Relaxed structures from a DFT study of Ni12P5 (I4/m)

They can include metastable forms and reference structures, such as a clean host or a free molecule. Learned potentials proposed many of the starting structures, and made any amorphous part.

A crystal (Ni12P5), relaxed in rev-vdW-DF2:
{"group": "I4/m", "cell": {"a": 8.602, "c": 5.056}, "sites": [["Ni", "8h", 0.0606, 0.3652, 0], ["Ni", "16i", 0.1173, 0.8193, 0.2487], ["P", "2a", 0, 0, 0], ["P", "8h", 0.0865, 0.3055, 0.5]]}
